Relaxed structures from a DFT study of these cases:
- the Cu-S pair (Cu on Al's site and S off-centre on a vacant Al site) in Al (Fm-3m); 108-site supercell
- Cu on Al's site in Al (Fm-3m); 108-site supercell
- S off-centre on a vacant Al site in Al (Fm-3m); 108-site supercell

They can include metastable forms, forms that only their symmetry keeps from distorting, and reference structures, such as a clean host or a free molecule. Many lattices were held, and may come from another functional. Learned potentials proposed many of the starting structures, and made any amorphous part.

A supercell with Cu in place of Al and S in place of Al (106 Al, 1 Cu and 1 S atoms), relaxed in r2SCAN:
108
Lattice="0 0 11.9621 11.9621 0 0 0 11.9621 0" pbc="T T T"
Al 0.01 0 0.001
Al 3.989 3.976 0.002
Al 7.972 4.024 0.003
Al 11.951 3.989 0.002
Al 1.995 5.98 -0.001
Al 9.979 5.985 0
Al 11.951 7.981 0.005
Al 1.999 9.966 -0.001
Cu 7.972 11.907 0.003
S 7.515 8.106 0.46
Al 6.027 11.939 1.948
Al 1.993 0.002 1.999
Al 9.955 0.012 1.971
Al 0.006 1.992 1.993
Al 4.003 1.988 1.996
Al 7.977 1.96 1.961
Al 1.989 3.978 2.001
Al 5.987 3.983 1.988
Al 9.973 3.966 1.997
Al 0.016 5.977 2
Al 3.985 5.973 1.989
Al 8.007 5.963 2.027
Al 2.001 7.972 1.997
Al 10.001 7.977 2.003
Al 0.013 9.974 1.994
Al 4.008 9.965 1.975
Al 8.017 10.028 2.001
Al 5.864 7.952 2.111
Al 0.005 0.012 3.995
Al 7.977 0.011 4.003
Al 1.995 1.996 3.996
Al 5.979 1.988 3.971
Al 9.976 1.995 3.982
Al 0.007 3.975 3.997
Al 3.986 3.987 3.988
Al 7.973 3.976 3.986
Al 1.984 5.968 3.989
Al 5.986 5.973 3.99
Al 9.98 5.977 4.003
Al 0 7.977 3.987
Al 3.946 7.974 4.029
Al 7.977 7.976 4
Al 1.989 9.975 3.986
Al 6 9.965 3.967
Al 9.973 9.971 3.988
Al 3.998 11.955 3.977
Al 1.993 0.01 5.981
Al 5.976 0.002 5.981
Al 9.977 0.003 5.987
Al 0.008 2 5.988
Al 3.978 1.996 5.979
Al 7.976 1.997 5.982
Al 1.99 3.978 5.985
Al 5.974 3.978 5.986
Al 9.977 3.983 5.987
Al 0.007 5.976 5.987
Al 3.985 5.968 5.991
Al 7.976 5.98 5.98
Al 1.979 7.973 5.996
Al 5.977 7.972 5.974
Al 9.97 7.974 5.981
Al 0.01 9.969 5.984
Al 3.989 9.975 5.986
Al 7.976 9.966 5.976
Al 0.01 0.011 7.965
Al 3.98 0.012 7.97
Al 7.974 0 7.965
Al 1.987 2 7.966
Al 5.982 1.992 7.969
Al 9.969 1.993 7.973
Al 0.008 3.976 7.967
Al 3.978 3.975 7.967
Al 7.973 3.989 7.985
Al 1.988 5.976 7.968
Al 5.974 5.977 7.959
Al 9.971 5.981 7.968
Al 3.988 7.977 7.975
Al 7.97 7.981 7.986
Al 11.948 7.976 7.989
Al 1.991 9.969 7.965
Al 5.981 9.974 7.962
Al 9.969 9.974 7.969
Al 5.972 7.977 9.936
Al 1.988 0.003 9.96
Al 6.004 0.012 9.982
Al 9.954 0.019 9.982
Al 0.002 1.993 9.968
Al 3.993 1.995 9.961
Al 7.977 1.965 9.998
Al 1.987 3.983 9.96
Al 5.977 3.966 9.964
Al 9.971 3.969 9.966
Al 0.007 5.981 9.966
Al 3.972 5.977 9.956
Al 7.974 5.985 9.957
Al 1.994 7.974 9.967
Al 9.943 7.988 9.994
Al 0.006 9.974 9.968
Al 3.986 9.971 9.964
Al 7.985 10.011 9.968
Al 5.948 5.963 11.93
Al 5.974 10.028 11.919
Al 3.971 0.011 11.96
Al 1.992 1.997 11.961
Al 6.014 1.96 11.96
Al 9.939 1.965 11.96
Al 3.974 7.976 11.96
Al 9.969 10.011 11.952

A supercell with Cu in place of Al and S in place of Al (106 Al, 1 Cu and 1 S atoms), relaxed in r2SCAN:
108
Lattice="0 0 11.9621 11.9621 0 0 0 11.9621 0" pbc="T T T"
Al 3.981 0.001 0.001
Cu 7.908 0.031 0.031
Al 1.99 1.998 -0.001
Al 6 1.974 0.005
Al 9.931 1.983 0.008
Al 3.995 3.978 0.005
Al 7.973 3.994 0.012
Al 2.002 5.961 0.01
Al 5.971 5.979 0.012
Al 9.97 5.978 0.011
Al 0.01 7.962 0.027
Al 4.008 7.973 0.004
Al 7.963 7.968 0.015
Al 6.007 10 0
Al 9.91 10.025 0.028
Al 1.99 -0.001 1.998
Al 6 0.005 1.974
Al 9.931 0.008 1.983
Al 4 1.999 1.999
Al 7.963 1.98 1.98
Al 11.952 1.976 1.976
Al 1.998 3.982 2.002
Al 5.978 3.975 2
Al 9.963 3.98 2.003
Al 3.997 5.968 2.006
Al 7.964 5.973 2.002
Al 11.961 5.981 1.998
Al 1.998 7.969 2.011
Al 5.98 7.981 2.004
Al 9.962 7.984 2.004
Al 3.986 9.971 1.98
Al 7.969 10.001 1.971
Al 11.948 9.969 1.974
Al 3.995 0.005 3.978
Al 7.973 0.012 3.994
Al 1.998 2.002 3.982
Al 5.978 2 3.975
Al 9.963 2.003 3.98
Al 0 3.976 3.976
Al 3.998 3.981 3.981
Al 7.964 3.988 3.988
Al 2.007 5.977 3.979
Al 5.981 5.973 3.991
Al 9.965 5.986 3.986
Al 0.001 7.978 3.991
Al 4.002 7.973 3.982
Al 7.979 7.974 3.984
Al 1.993 9.966 3.986
Al 5.979 9.976 3.975
Al 9.967 9.975 3.987
Al 11.958 11.961 3.983
Al 0.004 5.95 5.95
Al 2.002 0.01 5.961
Al 5.971 0.012 5.979
Al 9.97 0.011 5.978
Al 3.997 2.006 5.968
Al 7.964 2.002 5.973
Al 11.961 1.998 5.981
Al 2.007 3.979 5.977
Al 5.981 3.991 5.973
Al 9.965 3.986 5.986
Al 3.991 5.971 5.971
Al 7.985 5.991 5.991
Al 2.007 7.975 5.972
Al 5.981 7.968 5.986
Al 9.984 7.991 5.997
Al 0.004 9.969 5.972
Al 3.994 9.964 5.978
Al 7.955 9.971 5.966
Al 0.048 7.889 7.889
Al 2.033 9.984 7.949
Al 9.904 10.021 7.924
Al 0.01 0.027 7.962
Al 4.008 0.004 7.973
Al 7.963 0.015 7.968
Al 1.998 2.011 7.969
Al 5.98 2.004 7.981
Al 9.962 2.004 7.984
Al 0.001 3.991 7.978
Al 4.002 3.982 7.973
Al 7.979 3.984 7.974
Al 2.007 5.972 7.975
Al 5.981 5.986 7.968
Al 9.984 5.997 7.991
Al 4.006 7.973 7.973
Al 7.997 7.993 7.993
Al 5.992 9.973 7.985
S 11.617 9.54 9.54
Al 6.007 0 10
Al 9.91 0.028 10.025
Al 3.986 1.98 9.971
Al 7.969 1.971 10.001
Al 11.948 1.974 9.969
Al 1.993 3.986 9.966
Al 5.979 3.975 9.976
Al 9.967 3.987 9.975
Al 0.004 5.972 9.969
Al 3.994 5.978 9.964
Al 7.955 5.966 9.971
Al 2.033 7.949 9.984
Al 9.904 7.924 10.021
Al 5.992 7.985 9.973
Al 3.981 9.967 9.967
Al 7.976 10.001 10.001
Al 1.986 11.952 9.961
Al 11.958 11.939 11.939
Al 11.958 3.983 11.961
Al 1.986 9.961 11.952

A supercell with Cu in place of Al and S in place of Al (106 Al, 1 Cu and 1 S atoms), relaxed in r2SCAN:
108
Lattice="0 0 11.9621 11.9621 0 0 0 11.9621 0" pbc="T T T"
Cu 7.889 0.009 0.012
Al 7.978 4.001 0.001
Al 5.978 5.981 0
Al 3.986 7.989 0.004
Al 7.965 7.971 0.001
Al 11.958 7.977 0.002
Al 6.001 9.996 0.007
S 3.58 0.407 0.349
Al 0.011 1.976 1.978
Al 7.991 1.973 1.974
Al 2.01 3.969 1.982
Al 5.997 3.991 1.992
Al 9.966 3.979 1.999
Al 0.006 5.982 2.003
Al 3.988 5.973 1.995
Al 7.985 5.985 1.999
Al 1.993 7.958 1.998
Al 5.988 7.965 1.996
Al 9.963 7.967 1.996
Al 4.011 9.944 2.004
Al 7.989 9.984 1.975
Al 11.944 9.958 1.993
Al 6.045 11.949 2
Al 9.938 11.959 1.965
Al 4.044 2.052 2.051
Al 1.933 11.91 2.057
Al 7.977 0.001 4.002
Al 2.01 1.981 3.966
Al 5.997 1.993 3.992
Al 9.967 1.997 3.98
Al 0.011 3.977 3.977
Al 3.991 4.005 4.006
Al 7.982 3.997 3.998
Al 1.99 5.982 3.985
Al 5.986 5.99 3.992
Al 9.974 5.98 3.997
Al 3.986 7.974 3.986
Al 7.986 7.964 3.998
Al 11.952 7.969 3.997
Al 1.994 9.953 3.997
Al 5.993 9.961 4.001
Al 9.959 9.959 3.985
Al 3.994 11.959 3.985
Al 11.939 11.959 4.002
Al 5.977 -0.001 5.981
Al 0.007 2.001 5.981
Al 3.988 1.993 5.973
Al 7.985 1.998 5.985
Al 1.99 3.983 5.981
Al 5.986 3.99 5.989
Al 9.974 3.997 5.979
Al 3.987 5.987 5.987
Al 7.984 5.987 5.987
Al 11.953 5.979 5.979
Al 1.993 7.963 5.985
Al 5.979 7.967 5.986
Al 9.965 7.967 5.987
Al -0.001 9.956 5.99
Al 3.988 9.967 5.98
Al 7.979 9.964 5.986
Al 1.995 11.961 5.973
Al 9.965 11.96 5.987
Al 3.986 0.004 7.992
Al 7.965 0.001 7.971
Al 11.958 0.002 7.976
Al 1.994 1.997 7.961
Al 5.988 1.996 7.965
Al 9.963 1.996 7.967
Al 3.986 3.985 7.973
Al 7.985 3.997 7.964
Al 11.954 3.995 7.97
Al 1.992 5.985 7.963
Al 5.98 5.986 7.967
Al 9.966 5.987 7.967
Al 3.987 7.986 7.986
Al 7.985 7.967 7.967
Al 11.951 7.966 7.966
Al 1.991 9.963 7.96
Al 5.984 9.97 7.974
Al 9.962 9.966 7.975
Al 4.013 2.006 9.945
Al 1.971 11.946 9.935
Al 6.005 0.006 9.993
Al 7.99 1.974 9.985
Al 11.945 1.991 9.958
Al 1.996 3.996 9.953
Al 5.992 3.999 9.962
Al 9.958 3.985 9.958
Al 3.988 5.98 9.966
Al 7.979 5.986 9.963
Al 11.961 5.991 9.955
Al 1.991 7.96 9.963
Al 5.984 7.975 9.97
Al 9.962 7.974 9.966
Al 3.992 9.986 9.987
Al 7.978 9.992 9.993
Al 11.935 9.962 9.962
Al 9.932 11.96 9.997
Al 1.917 2.075 11.913
Al 1.973 9.934 11.949
Al 6.047 2 11.951
Al 9.937 1.964 11.959
Al 3.994 3.993 11.959
Al 11.932 4.008 11.959
Al 1.994 5.974 11.96
Al 9.963 5.989 11.961
Al 9.932 9.997 11.961
Al 11.958 11.959 11.959

A supercell with Cu in place of Al and S in place of Al (106 Al, 1 Cu and 1 S atoms), relaxed in r2SCAN:
108
Lattice="0 0 11.9621 11.9621 0 0 0 11.9621 0" pbc="T T T"
Al 5.99 1.948 0.013
Al 3.987 3.975 0.003
Al 5.979 5.969 0
Al 7.981 7.952 0.004
Cu 7.893 11.934 0.029
S 4.497 10.311 1.651
Al 1.96 0.016 2.004
Al 9.93 0.003 1.967
Al 6.102 0.075 2.009
Al 3.994 1.985 1.992
Al 8.004 2.005 1.974
Al 11.955 1.993 1.99
Al 1.998 3.987 1.999
Al 5.98 3.973 1.992
Al 9.975 3.993 1.994
Al 0.011 5.989 1.996
Al 3.992 5.998 1.992
Al 7.974 5.978 1.995
Al 2.003 7.989 1.99
Al 6.004 7.954 2.005
Al 9.966 7.98 1.993
Al 0.001 9.977 1.985
Al 8.003 9.988 1.974
Al 3.97 0.017 4.011
Al 11.944 0.004 3.986
Al 1.984 2.015 3.996
Al 5.982 1.994 3.99
Al 9.977 1.995 3.995
Al 3.989 3.983 3.983
Al 7.975 3.995 3.999
Al 11.955 3.992 3.99
Al 1.992 5.975 3.99
Al 5.981 5.966 3.99
Al 9.975 5.976 3.994
Al 3.99 7.98 3.983
Al 7.987 7.972 3.991
Al 11.954 7.977 3.985
Al 2.003 9.972 3.974
Al 6.004 9.958 4.008
Al 9.966 9.97 3.982
Al 7.981 11.958 4.01
Al 1.99 0.004 5.996
Al 5.979 0 5.993
Al 9.973 0.005 5.993
Al 3.99 1.996 5.982
Al 7.982 2.003 5.986
Al 11.953 2.007 5.993
Al 1.991 3.992 5.987
Al 5.979 3.992 5.992
Al 9.977 3.992 5.991
Al 3.987 5.987 5.975
Al 7.983 5.972 5.99
Al 11.954 5.973 5.99
Al 1.992 7.972 5.987
Al 5.981 7.972 5.996
Al 9.975 7.968 5.986
Al 0.011 9.966 5.973
Al 3.992 9.97 5.964
Al 7.974 9.968 5.984
Al 7.968 0.006 7.965
Al 11.946 0.004 7.976
Al 1.985 1.998 7.966
Al 5.987 1.986 7.983
Al 9.965 2 7.983
Al 3.988 3.988 7.974
Al 7.982 3.984 7.978
Al 11.951 3.993 7.969
Al 1.991 5.975 7.97
Al 5.979 5.97 7.97
Al 9.977 5.971 7.971
Al 3.989 7.979 7.979
Al 7.975 7.964 7.967
Al 11.955 7.972 7.97
Al 1.998 9.964 7.975
Al 5.98 9.97 7.989
Al 9.975 9.968 7.97
Al 3.987 11.959 7.987
Al 1.984 7.966 9.947
Al 1.977 0.005 9.954
Al 9.938 0.004 10
Al 3.991 2.001 9.961
Al 7.961 1.953 10.009
Al 11.945 2.004 9.959
Al 1.985 3.996 9.964
Al 5.987 3.98 9.976
Al 9.965 3.98 9.962
Al 3.99 5.98 9.966
Al 7.982 5.976 9.959
Al 11.953 5.969 9.956
Al 5.982 7.972 9.968
Al 9.977 7.967 9.967
Al 3.994 9.971 9.977
Al 8.004 9.988 9.957
Al 11.955 9.972 9.969
Al 5.99 11.949 10.014
Al 3.92 0.039 11.923
Al 3.97 7.952 11.945
Al 1.96 9.959 11.946
Al 6.102 9.953 11.887
Al 11.949 0.005 11.957
Al 1.977 2.008 11.957
Al 9.938 1.963 11.958
Al 7.968 3.997 11.956
Al 11.946 3.987 11.959
Al 1.99 5.967 11.958
Al 9.973 5.969 11.957
Al 11.944 7.977 11.958
Al 9.93 9.995 11.959
